Relaxed structures from a DFT study of interstitial H in amorphous Ga-Zn oxide (Ga:Zn = 2:1)

They can include metastable forms and reference structures, such as a clean host or a free molecule. Learned potentials proposed many of the starting structures, and made any amorphous part.

A periodic cell (Ga48HO96Zn24, charge +1), relaxed in r2SCAN:
169
Lattice="12.7882 0 0 0 12.7882 0 0 0 12.7882" pbc="T T T"
O 12.422 1.552 0.094
O 8.852 6.142 0.082
Ga 5.677 3.498 0.194
Ga 2.284 7.678 0.155
O 5.986 5.352 0.395
Zn 5.06 9.114 0.532
O 7.102 2.4 0.59
O 0.974 6.395 0.608
O 11.114 11.96 0.644
Zn 7.197 6.984 0.674
O 3.65 0.704 0.808
Ga 0.017 12.754 0.949
O 4.06 7.449 1.049
Ga 11.895 3.104 1.131
Zn 2.013 4.674 1.254
O 1.472 8.976 1.259
O 11.113 9.401 1.259
O 7.928 0.102 1.425
Ga 4.252 11.824 1.366
O 5.731 10.711 1.534
Zn 9.883 0.3 1.63
Zn 12.522 7.777 1.609
Ga 7.503 11.085 1.58
Ga 9.643 5.796 1.679
H 11.49 10.184 1.691
O 0.786 3.388 1.893
O 10.875 4.48 1.929
O 10.512 2.042 2.022
O 5.016 3.267 1.956
Ga 6.927 1.461 2.206
Ga 3.947 1.795 2.296
O 7.796 7.676 2.444
Zn 6.447 4.549 2.549
O 10.592 7.158 2.503
O 8.349 4.775 2.563
O 5.364 0.58 2.71
Zn 9.472 8.826 2.676
O 2.665 5.645 2.804
Ga 4.058 6.822 2.821
O 3.153 11.385 2.773
O 0.369 12.611 2.756
Ga 9.519 3.332 2.893
Zn 2.382 9.451 2.877
O 8.351 10.367 3.038
O 5.584 6.024 3.36
O 10.213 12.353 3.438
O 7.88 2.345 3.499
O 2.731 1.991 3.63
O 0.333 7.416 3.556
O 3.859 8.492 3.597
Zn 0.895 3.007 3.761
Ga 1.795 12.003 3.84
Ga 11.809 0.115 4.047
Ga 6.954 7.131 3.962
Ga 1.49 6.089 4.145
Ga 11.407 7.321 4.195
O 1.24 10.256 4.196
O 10.84 9.117 4.325
Ga 8.867 11.522 4.395
Zn 5.538 12.42 4.386
O 12.289 1.82 4.489
O 7.466 12.715 4.63
O 9.812 3.532 4.791
O 0.468 4.69 4.758
Ga 12.447 9.995 5.014
Ga 8.161 1.547 5.174
O 7.752 5.983 5.181
Ga 4.594 9.002 5.196
O 5.189 10.768 5.253
Ga 3.103 1.609 5.429
O 2.759 6.514 5.409
O 6.078 7.938 5.389
O 1.94 0.126 5.457
Ga 9.312 5.168 5.512
O 10.935 6.099 5.465
O 12.188 11.787 5.49
O 4.855 1.07 5.631
Ga 11.049 2.37 5.682
O 9.783 1.035 5.934
O 9.339 11.011 6.066
Zn 3.281 4.851 6.207
O 2.636 3.088 6.356
Ga 12.392 5.105 6.398
O 12.302 8.787 6.389
Zn 10.25 9.314 6.407
Zn 6.356 6.306 6.595
O 7.38 2.405 6.672
O 3.588 8.956 6.772
O 11.751 3.425 6.962
Ga 5.55 11.136 7.01
Ga 0.749 12.672 6.982
Ga 5.884 1.356 7.136
Zn 2.232 7.298 7.111
O 4.938 5.138 7.215
Ga 10.307 12.316 7.152
O 9.03 4.99 7.347
O 11.903 0.74 7.403
O 1.223 5.477 7.383
O 9.245 7.988 7.405
O 6.614 12.495 7.578
O 1.089 10.996 7.734
O 6.237 9.665 7.838
O 3.907 11.618 7.769
O 11.096 10.734 7.91
Ga 8.368 3.394 7.999
Ga 2.731 10.155 7.96
O 1.911 0.964 8.12
O 11.608 5.911 8.121
Ga 12.633 9.529 8.054
Zn 2.031 2.932 8.216
Ga 7.733 8.67 8.228
Ga 9.894 6.448 8.276
O 6.672 7.145 8.429
Zn 4.923 8.304 8.352
O 1.468 8.591 8.489
O 4.781 1.702 8.559
Ga 11.728 2.265 8.552
O 3.491 7.001 8.745
Ga 3.51 0.345 8.776
O 9.793 2.464 8.753
O 9.327 12.387 8.822
Ga 4.353 5.365 8.948
Ga 0.347 5.308 8.995
O 0.293 3.461 9.317
O 7.17 3.791 9.282
O 11.451 8.754 9.346
Zn 7.317 11.856 9.32
O 3.094 4.094 9.416
Ga 10.253 10.273 9.501
O 3.658 9.607 9.634
O 8.409 9.833 9.55
Zn 7.184 5.69 9.775
Ga 9.171 1.121 9.87
O 9.064 6.37 9.937
Zn 6.038 2.356 9.966
Ga 2.512 8.054 10.033
O 11.983 1.32 10.164
O 7.32 0.905 10.307
O 0.791 6.294 10.437
O 5.365 5.588 10.486
O 3.622 12.482 10.492
O 6.276 10.838 10.741
Zn 12.457 8.178 10.787
Ga 4.442 10.857 10.82
O 10.944 10.984 11.03
Ga 3.258 3.501 11.144
Ga 0.164 2.481 11.203
O 1.984 2.221 11.32
O 1.361 8.797 11.41
Ga 7.611 9.623 11.443
Zn 11.25 0.078 11.476
O 4.928 2.773 11.493
Ga 9.707 7.029 11.535
O 3.412 7.355 11.501
O 9.614 1.083 11.634
O 9.369 8.798 11.738
Zn 2.602 0.514 11.955
Ga 12.765 5.697 12
O 12.273 3.974 12.137
Ga 4.587 6.078 12.136
O 11.476 7.014 12.057
Zn 7.83 0.993 12.267
O 6.501 8.357 12.267
O 3.268 4.722 12.534
Zn 1.728 10.32 12.556
Ga 10.231 10.325 12.599
O 3.789 10.56 12.597
O 1.198 12.081 12.551
O 8.387 10.77 12.782

A periodic cell (Ga48HO96Zn24, charge +1), relaxed in HSE06:
169
Lattice="12.7882 0 0 0 12.7882 0 0 0 12.7882" pbc="T T T"
O 8.391 10.745 0.014
O 12.421 1.54 0.095
O 8.849 6.159 0.088
Ga 2.282 7.668 0.147
Ga 5.668 3.498 0.201
O 5.973 5.352 0.381
Zn 5.062 9.115 0.52
O 7.085 2.397 0.605
O 0.965 6.395 0.596
Zn 7.189 6.985 0.673
O 11.123 11.948 0.655
O 3.67 0.698 0.812
Ga 0.02 12.747 0.952
Ga 11.885 3.097 1.123
O 4.049 7.462 1.052
Zn 2.006 4.683 1.262
O 1.48 8.967 1.252
O 11.105 9.401 1.261
O 7.935 0.097 1.42
Ga 4.248 11.814 1.363
O 5.732 10.718 1.53
Zn 9.893 0.293 1.643
Zn 12.539 7.784 1.622
Ga 7.504 11.084 1.588
Ga 9.631 5.795 1.681
H 11.476 10.188 1.683
O 0.769 3.396 1.887
O 10.853 4.474 1.907
O 10.505 2.046 2.014
O 5 3.273 1.953
Ga 6.942 1.448 2.211
Ga 3.961 1.787 2.3
O 7.79 7.679 2.45
O 10.581 7.149 2.513
Zn 6.435 4.539 2.563
O 8.338 4.767 2.554
O 5.378 0.589 2.721
Zn 9.466 8.822 2.687
O 2.658 5.66 2.808
Ga 4.054 6.829 2.814
O 3.146 11.389 2.768
O 0.371 12.617 2.759
Ga 9.516 3.334 2.884
Zn 2.387 9.455 2.873
O 8.357 10.377 3.045
O 5.579 6.03 3.351
O 7.889 2.337 3.502
O 10.22 12.36 3.452
O 2.741 1.997 3.624
O 0.325 7.406 3.563
O 3.849 8.485 3.611
Zn 0.885 3.009 3.751
Ga 1.787 11.996 3.839
Ga 6.949 7.126 3.959
Ga 11.818 0.113 4.055
Ga 1.488 6.089 4.154
Ga 11.401 7.314 4.192
O 1.228 10.253 4.178
O 10.848 9.107 4.336
Ga 8.878 11.525 4.402
Zn 5.55 12.424 4.399
O 12.282 1.82 4.487
O 7.477 12.714 4.637
O 9.815 3.543 4.778
O 0.467 4.693 4.76
Ga 12.448 9.994 5.013
Ga 8.165 1.545 5.178
O 7.758 5.986 5.171
Ga 4.6 9.002 5.196
O 5.19 10.765 5.258
O 1.939 0.129 5.447
Ga 3.101 1.609 5.419
O 2.746 6.504 5.423
O 6.077 7.933 5.38
Ga 9.314 5.169 5.508
O 10.936 6.096 5.465
O 12.211 11.785 5.484
O 4.849 1.071 5.633
Ga 11.042 2.379 5.669
O 9.784 1.048 5.94
O 9.365 11.021 6.067
Zn 3.317 4.844 6.185
O 2.652 3.09 6.346
Ga 12.387 5.098 6.397
O 12.305 8.815 6.404
Zn 10.261 9.32 6.427
Zn 6.37 6.309 6.595
O 7.378 2.397 6.671
O 3.598 8.959 6.774
O 11.746 3.419 6.954
Ga 5.546 11.128 7.015
Ga 0.753 12.674 6.978
Ga 5.88 1.35 7.132
Zn 2.226 7.288 7.128
O 4.944 5.149 7.219
Ga 10.302 12.324 7.174
O 9.013 4.988 7.336
O 11.905 0.733 7.406
O 1.194 5.486 7.391
O 9.249 7.99 7.421
O 6.6 12.492 7.575
O 1.1 11.006 7.738
O 6.25 9.663 7.828
O 3.908 11.612 7.773
O 11.088 10.745 7.936
Ga 8.363 3.392 7.993
Ga 2.736 10.153 7.957
O 1.921 0.965 8.107
O 11.581 5.89 8.127
Ga 12.645 9.556 8.062
Zn 2.032 2.934 8.202
Ga 7.739 8.673 8.235
Ga 9.876 6.434 8.276
Zn 4.931 8.305 8.342
O 6.678 7.151 8.426
Ga 11.722 2.259 8.548
O 1.484 8.612 8.497
O 4.786 1.69 8.556
O 3.493 7.006 8.749
Ga 3.51 0.342 8.771
O 9.791 2.48 8.755
O 9.309 12.425 8.815
Ga 4.343 5.366 8.944
Ga 0.317 5.292 8.995
O 0.288 3.448 9.304
O 7.17 3.787 9.273
Zn 7.329 11.879 9.317
O 3.101 4.085 9.414
O 11.487 8.771 9.355
O 8.418 9.831 9.55
Ga 10.265 10.24 9.522
O 3.679 9.617 9.634
Zn 7.18 5.683 9.77
Ga 9.168 1.144 9.874
O 9.059 6.367 9.939
Zn 6.029 2.361 9.965
Ga 2.546 8.082 10.034
O 11.973 1.322 10.163
O 7.323 0.924 10.314
O 0.762 6.262 10.442
O 5.358 5.587 10.473
O 3.624 12.483 10.486
O 6.288 10.846 10.736
Zn 12.487 8.121 10.766
Ga 4.458 10.871 10.816
O 10.921 10.995 11.039
Ga 3.249 3.498 11.142
Ga 0.159 2.468 11.203
O 1.978 2.22 11.325
O 1.377 8.785 11.405
Ga 7.617 9.63 11.443
Zn 11.237 0.085 11.485
O 4.923 2.789 11.495
Ga 9.701 7.03 11.533
O 3.418 7.349 11.502
O 9.613 1.104 11.632
O 9.376 8.801 11.715
Zn 2.607 0.513 11.96
Ga 12.744 5.68 12.008
O 11.465 6.998 12.039
O 12.266 3.957 12.135
Ga 4.578 6.059 12.119
Zn 7.833 1.016 12.268
O 6.51 8.368 12.265
O 3.254 4.722 12.524
Zn 1.737 10.313 12.548
Ga 10.229 10.317 12.601
O 3.8 10.565 12.587
O 1.212 12.076 12.571

A periodic cell (Ga48HO96Zn24, charge -1), relaxed in r2SCAN:
169
Lattice="12.7882 0 0 0 12.7882 0 0 0 12.7882" pbc="T T T"
O 12.526 1.487 0.128
Ga 2.319 7.689 0.126
O 8.526 10.639 0.093
O 5.983 5.392 0.251
O 8.993 6.576 0.299
Ga 5.596 3.578 0.392
Zn 5.167 9.05 0.504
O 0.868 6.676 0.669
Zn 7.145 6.928 0.735
O 11.161 11.949 0.687
O 3.63 0.553 0.782
Ga 8.845 3.405 0.785
O 7.092 2.476 0.864
Ga 0.092 12.66 0.949
Ga 12.003 3.116 1.04
O 4.089 7.467 1.071
Zn 2.438 4.345 1.344
O 11.352 5.017 1.323
O 1.679 9.108 1.281
O 10.979 9.063 1.258
O 7.955 0.146 1.433
Ga 4.343 11.747 1.359
Zn 10.003 0.5 1.51
O 10.268 2.419 1.495
O 5.845 10.686 1.521
Ga 7.613 11.07 1.623
O 4.304 3.341 1.688
Zn 12.694 8.225 1.658
Ga 9.81 5.865 1.792
O 0.85 3.388 1.918
O 8.482 4.641 2.128
Ga 3.848 1.68 2.24
O 7.512 7.98 2.373
Zn 9.408 8.831 2.518
Ga 7.014 1.352 2.553
O 5.33 0.581 2.698
O 2.656 5.676 2.764
Ga 4.126 6.762 2.794
O 0.474 12.597 2.764
Zn 2.612 9.482 2.893
O 3.326 11.4 2.868
O 8.507 10.489 3.107
O 9.976 7.044 3.168
O 5.684 5.957 3.281
Zn 7 4.529 3.396
O 10.271 12.677 3.385
O 0.168 7.421 3.506
O 2.685 1.821 3.646
O 4.028 8.446 3.622
O 7.15 2.695 3.793
Zn 0.911 2.987 3.79
Ga 6.915 7.244 3.898
Ga 1.899 12.008 3.86
Ga 1.393 6.112 4.023
Ga 11.927 0.066 4.066
O 1.362 10.245 4.161
O 7.568 0.278 4.306
Ga 11.331 7.36 4.353
Ga 8.961 11.793 4.352
Zn 5.563 12.482 4.421
O 12.257 1.827 4.456
O 0.448 4.686 4.727
O 10.96 9.16 4.662
O 7.706 5.807 4.943
O 9.542 3.411 5.029
Ga 12.65 9.92 5.105
Ga 8.219 1.949 5.181
Ga 4.669 9.036 5.233
O 2.59 6.599 5.344
O 5.347 10.792 5.256
O 6.148 7.923 5.424
O 1.959 0.096 5.513
Ga 3.107 1.597 5.459
Ga 9.316 5.161 5.536
O 12.266 11.728 5.496
Ga 10.986 2.355 5.642
O 10.963 6.032 5.587
O 4.861 1.058 5.699
O 9.731 1.037 5.989
O 9.244 11.2 6.043
Zn 3.063 4.957 6.227
O 2.579 3.1 6.309
Ga 12.419 5.046 6.434
O 0.112 8.669 6.425
Zn 10.08 9.495 6.417
Zn 6.291 6.253 6.529
O 3.577 9.035 6.73
O 7.372 2.469 6.792
O 11.773 3.357 6.936
Zn 1.95 7.559 6.91
Ga 5.561 11.153 7.048
Ga 0.759 12.667 7.026
O 4.87 5.08 7.078
Ga 5.919 1.376 7.187
Ga 10.249 12.36 7.246
O 8.937 5.095 7.37
O 1.219 5.465 7.372
O 9.267 8.005 7.382
O 11.896 0.691 7.464
O 6.649 12.504 7.59
O 6.224 9.647 7.817
O 1.092 11.041 7.841
O 3.91 11.647 7.751
O 10.992 10.62 7.903
O 1.936 0.97 8.142
Ga 8.393 3.46 8.058
Ga 12.674 9.539 8.07
Ga 2.76 10.166 8.055
Zn 2.024 2.93 8.188
O 11.602 5.811 8.225
Ga 7.718 8.642 8.2
Ga 9.925 6.47 8.309
O 6.65 7.119 8.328
Zn 4.888 8.302 8.35
O 4.823 1.703 8.616
Ga 11.727 2.274 8.561
O 3.498 6.981 8.624
O 1.556 8.688 8.569
Ga 3.541 0.355 8.797
Ga 4.319 5.345 8.821
O 9.816 2.562 8.86
O 9.31 12.54 8.877
Ga 0.417 5.334 9.068
O 0.333 3.448 9.297
O 11.57 8.66 9.325
Zn 7.423 11.868 9.317
O 7.199 3.811 9.35
O 3.146 4.029 9.365
O 8.407 9.882 9.441
O 3.784 9.594 9.624
Zn 7.144 5.727 9.738
Ga 10.302 10.007 9.662
O 8.963 6.454 9.915
Ga 9.167 1.224 9.986
Zn 6.04 2.424 10.043
Ga 2.472 7.82 10.003
O 11.949 1.345 10.202
O 1.122 6.423 10.291
O 7.309 0.96 10.418
O 5.323 5.573 10.354
O 3.692 12.434 10.482
Zn 12.617 7.926 10.722
Ga 4.55 10.814 10.807
O 6.398 10.916 10.802
Ga 3.309 3.507 11.12
O 11.011 10.966 11.068
Ga 0.271 2.448 11.158
O 2.084 2.159 11.251
O 1.406 8.775 11.431
O 9.54 8.897 11.429
Ga 7.707 9.641 11.442
Zn 11.253 0.052 11.487
Ga 9.683 7.077 11.502
O 3.556 7.492 11.497
O 4.982 2.827 11.6
O 11.439 6.678 11.558
O 9.565 1.021 11.761
Zn 2.642 0.452 11.918
Ga 4.594 6.075 12.003
H 8.957 3.881 12.111
O 12.502 3.91 12.108
O 6.604 8.341 12.187
Zn 7.711 0.845 12.338
O 3.173 4.845 12.379
Zn 1.853 10.311 12.454
O 1.218 12.034 12.478
O 3.906 10.531 12.588
Ga 12.401 5.633 12.671
Ga 10.422 10.253 12.721

A periodic cell (Ga48HO96Zn24, charge -1), relaxed in HSE06:
169
Lattice="12.7882 0 0 0 12.7882 0 0 0 12.7882" pbc="T T T"
O 12.527 1.484 0.122
Ga 2.315 7.684 0.132
O 8.523 10.644 0.1
O 5.966 5.391 0.249
O 8.99 6.561 0.286
Ga 5.59 3.577 0.388
Zn 5.165 9.055 0.499
O 0.856 6.677 0.654
Zn 7.146 6.929 0.722
O 11.163 11.958 0.691
O 3.647 0.553 0.784
Ga 8.848 3.404 0.795
O 7.089 2.48 0.865
Ga 12.002 3.114 1.026
Ga 0.092 12.663 0.953
O 4.079 7.486 1.082
O 11.339 5.011 1.303
O 1.68 9.101 1.28
O 10.979 9.078 1.253
O 7.954 0.154 1.438
Zn 2.445 4.341 1.355
Ga 4.336 11.743 1.358
Zn 10.003 0.498 1.531
O 10.274 2.418 1.488
O 5.844 10.7 1.518
Ga 7.609 11.082 1.624
O 4.304 3.329 1.682
Zn 12.695 8.227 1.659
Ga 9.807 5.866 1.782
O 0.839 3.389 1.909
O 8.488 4.642 2.13
Ga 3.853 1.673 2.244
O 7.515 7.965 2.378
Zn 9.401 8.831 2.504
Ga 7.008 1.355 2.551
O 5.332 0.586 2.709
O 2.656 5.685 2.765
Ga 4.126 6.769 2.794
O 0.47 12.604 2.767
Zn 2.612 9.484 2.894
O 3.312 11.405 2.859
O 9.991 7.048 3.146
O 8.504 10.495 3.101
O 5.679 5.956 3.283
Zn 7.008 4.526 3.402
O 10.276 12.668 3.396
O 0.164 7.41 3.507
O 2.691 1.833 3.643
O 4.017 8.441 3.639
O 7.16 2.688 3.791
Zn 0.894 2.984 3.778
Ga 6.911 7.234 3.897
Ga 1.888 12.001 3.86
Ga 1.393 6.111 4.024
Ga 11.929 0.064 4.074
O 1.347 10.245 4.147
O 7.574 0.276 4.311
Ga 11.328 7.351 4.345
Ga 8.96 11.79 4.352
Zn 5.575 12.486 4.433
O 12.245 1.825 4.458
O 0.452 4.686 4.724
O 10.976 9.143 4.685
O 7.713 5.807 4.938
O 9.537 3.406 5.037
Ga 12.654 9.919 5.114
Ga 8.219 1.941 5.183
Ga 4.673 9.035 5.239
O 2.576 6.594 5.348
O 5.342 10.789 5.262
O 6.148 7.92 5.415
O 1.956 0.1 5.504
Ga 3.106 1.598 5.452
Ga 9.315 5.153 5.537
O 12.279 11.726 5.493
Ga 10.981 2.353 5.643
O 10.96 6.02 5.573
O 4.854 1.057 5.703
O 9.733 1.037 5.991
O 9.259 11.202 6.037
Zn 3.068 4.956 6.221
O 2.589 3.099 6.306
Ga 12.417 5.037 6.424
O 0.133 8.691 6.443
Zn 10.086 9.496 6.427
Zn 6.289 6.266 6.535
O 3.59 9.037 6.74
O 7.372 2.454 6.792
O 11.766 3.356 6.932
Zn 1.951 7.57 6.913
Ga 0.767 12.667 7.029
O 4.865 5.094 7.083
Ga 5.558 11.141 7.052
Ga 5.916 1.366 7.183
Ga 10.251 12.362 7.245
O 8.931 5.088 7.366
O 1.201 5.466 7.368
O 9.267 8.005 7.396
O 11.902 0.69 7.461
O 6.64 12.495 7.586
O 6.237 9.645 7.813
O 3.914 11.64 7.759
O 10.996 10.627 7.904
O 1.105 11.049 7.852
O 1.947 0.968 8.136
Ga 8.391 3.451 8.051
Ga 12.689 9.557 8.082
Ga 2.769 10.161 8.067
Zn 2.026 2.929 8.184
O 11.587 5.813 8.221
Ga 7.723 8.644 8.212
Ga 9.911 6.459 8.308
O 6.653 7.126 8.335
Zn 4.891 8.309 8.373
O 4.83 1.687 8.614
Ga 11.724 2.272 8.556
O 3.496 6.982 8.635
O 1.567 8.7 8.582
Ga 3.543 0.349 8.796
O 9.812 2.556 8.848
Ga 4.311 5.348 8.822
O 9.312 12.542 8.873
Ga 0.4 5.332 9.055
O 0.327 3.449 9.287
O 7.204 3.805 9.341
O 11.59 8.7 9.342
Zn 7.425 11.873 9.312
O 3.154 4.021 9.365
O 8.417 9.877 9.45
O 3.799 9.598 9.631
Zn 7.147 5.718 9.731
Ga 10.307 10.027 9.661
O 8.966 6.455 9.916
Ga 9.165 1.225 9.977
Zn 6.041 2.42 10.038
Ga 2.465 7.808 10.01
O 11.95 1.351 10.196
O 5.321 5.571 10.346
O 1.11 6.42 10.273
O 7.315 0.962 10.413
O 3.69 12.432 10.48
Zn 12.619 7.921 10.723
Ga 4.558 10.822 10.807
O 6.402 10.915 10.798
Ga 3.307 3.496 11.117
O 10.99 10.981 11.075
O 2.079 2.156 11.249
Ga 0.27 2.449 11.151
O 1.414 8.766 11.435
O 9.533 8.899 11.442
Ga 7.711 9.648 11.449
Zn 11.249 0.068 11.497
Ga 9.684 7.084 11.499
O 3.546 7.47 11.505
O 4.984 2.834 11.594
O 11.435 6.68 11.558
O 9.564 1.039 11.748
Zn 2.642 0.449 11.922
Ga 4.584 6.055 11.988
H 8.951 3.879 12.116
O 12.503 3.908 12.101
O 6.608 8.354 12.192
Zn 7.72 0.868 12.336
O 3.174 4.828 12.376
Zn 1.859 10.304 12.457
O 1.227 12.029 12.503
O 3.912 10.537 12.584
Ga 12.393 5.628 12.664
Ga 10.415 10.264 12.722

A periodic cell (Ga48O96Zn24), relaxed in r2SCAN:
168
Lattice="12.7882 0 0 0 12.7882 0 0 0 12.7882" pbc="T T T"
O 12.464 1.522 0.143
Ga 2.305 7.72 0.129
O 8.515 10.661 0.06
O 5.939 5.449 0.247
O 8.922 6.407 0.183
Ga 5.656 3.617 0.322
Zn 5.132 9.056 0.488
O 7.244 2.656 0.636
O 11.151 11.938 0.644
O 0.868 6.689 0.681
Zn 7.135 6.95 0.702
O 3.564 0.55 0.793
Ga 0.066 12.684 0.914
Ga 11.969 3.15 1.03
O 4.039 7.514 1.092
O 10.958 9.07 1.243
Zn 2.421 4.383 1.302
O 11.331 5.012 1.32
O 1.66 9.159 1.275
Ga 4.278 11.738 1.32
O 7.891 0.167 1.438
Zn 9.969 0.433 1.457
O 5.797 10.709 1.525
O 10.253 2.376 1.604
Zn 12.678 8.249 1.648
Ga 7.577 11.059 1.566
O 4.39 3.362 1.657
Ga 9.801 5.912 1.715
Ga 8.637 3.153 1.78
O 0.836 3.425 1.877
Ga 3.821 1.739 2.194
O 8.432 4.843 2.318
O 7.51 7.958 2.363
Zn 9.408 8.867 2.536
O 0.44 12.592 2.729
O 5.23 0.576 2.751
Ga 6.969 0.998 2.818
O 2.641 5.656 2.759
Ga 4.086 6.768 2.79
Zn 2.586 9.451 2.907
O 3.372 11.459 2.978
O 10.003 7.08 3.097
O 8.457 10.503 3.077
O 5.625 5.953 3.321
O 7.525 2.658 3.417
O 10.228 12.666 3.363
Zn 6.852 4.517 3.495
O 0.171 7.444 3.494
O 2.674 1.906 3.614
O 4.011 8.446 3.629
Zn 0.905 3.025 3.747
Ga 6.908 7.225 3.886
Ga 1.808 11.997 3.855
Ga 11.886 0.075 4.036
Ga 1.377 6.119 4.01
O 1.329 10.233 4.133
Ga 11.326 7.362 4.32
Zn 4.874 12.249 4.313
O 7.609 0.29 4.428
O 12.274 1.828 4.411
Ga 8.958 11.744 4.356
O 10.933 9.162 4.638
O 0.423 4.702 4.715
O 9.594 3.392 4.998
O 7.663 5.755 4.956
Ga 12.619 9.917 5.094
Ga 8.357 1.901 5.183
O 2.581 6.611 5.321
Ga 4.647 8.961 5.264
O 5.335 10.707 5.252
Ga 3.063 1.648 5.429
O 6.155 7.894 5.421
O 1.953 0.112 5.479
Ga 9.312 5.147 5.5
O 12.261 11.735 5.455
O 4.799 1.017 5.608
Ga 11.068 2.362 5.647
O 10.941 6.04 5.555
O 9.827 1.029 5.997
O 9.258 11.189 6.045
Zn 3.048 4.979 6.218
O 2.546 3.128 6.304
Ga 12.415 5.075 6.428
O 0.09 8.664 6.407
Zn 10.077 9.475 6.411
Zn 6.288 6.243 6.541
O 7.364 2.476 6.669
O 3.55 8.989 6.745
O 11.814 3.37 6.939
Zn 1.931 7.552 6.906
Ga 5.599 11.133 7.022
Ga 0.786 12.67 7.024
Ga 5.923 1.33 7.062
O 4.855 5.075 7.062
Ga 10.29 12.345 7.243
O 8.949 5.071 7.332
O 1.222 5.495 7.364
O 9.254 7.99 7.356
O 11.934 0.69 7.464
O 6.678 12.494 7.543
O 3.933 11.626 7.713
O 6.216 9.621 7.803
O 1.103 11.029 7.805
O 11.011 10.613 7.882
Ga 8.384 3.44 8.006
Ga 2.764 10.156 8.047
O 1.965 0.966 8.118
Ga 12.675 9.527 8.058
Zn 2.017 2.923 8.185
O 11.608 5.817 8.195
Ga 7.713 8.629 8.188
Ga 9.922 6.457 8.27
O 6.646 7.108 8.33
Zn 4.881 8.29 8.377
O 4.856 1.688 8.514
Ga 11.738 2.275 8.556
O 3.492 6.966 8.643
O 1.542 8.682 8.57
Ga 3.579 0.347 8.743
O 9.815 2.548 8.809
Ga 4.314 5.328 8.807
O 9.336 12.519 8.867
Ga 0.417 5.335 9.057
O 0.335 3.452 9.296
O 7.183 3.797 9.284
O 11.548 8.646 9.302
Zn 7.419 11.897 9.308
O 3.153 4.003 9.354
O 8.406 9.875 9.421
O 3.77 9.6 9.621
Ga 10.292 10.007 9.625
Zn 7.146 5.705 9.708
O 8.972 6.423 9.875
Ga 9.178 1.218 9.955
Zn 6.019 2.406 9.973
Ga 2.451 7.809 10.003
O 11.955 1.343 10.194
O 5.325 5.554 10.337
O 1.096 6.42 10.3
O 7.325 0.978 10.372
O 3.709 12.461 10.449
Zn 12.594 7.936 10.71
Ga 4.542 10.83 10.784
O 6.385 10.918 10.765
O 11.005 10.938 11.042
Ga 3.31 3.494 11.112
Ga 0.249 2.463 11.164
O 2.06 2.177 11.282
Zn 11.235 0.026 11.435
O 1.387 8.774 11.43
O 9.498 8.876 11.438
Ga 7.69 9.653 11.413
Ga 9.664 7.061 11.461
O 3.547 7.511 11.499
O 4.993 2.821 11.563
O 11.428 6.732 11.614
O 9.588 1.055 11.737
Zn 2.638 0.457 11.875
Ga 4.573 6.08 11.96
O 12.444 3.93 12.082
O 6.583 8.376 12.191
Zn 7.737 1.081 12.313
O 3.161 4.848 12.35
Zn 1.797 10.333 12.414
O 1.19 12.066 12.438
O 3.867 10.555 12.572
Ga 12.406 5.647 12.67
Ga 10.403 10.23 12.689
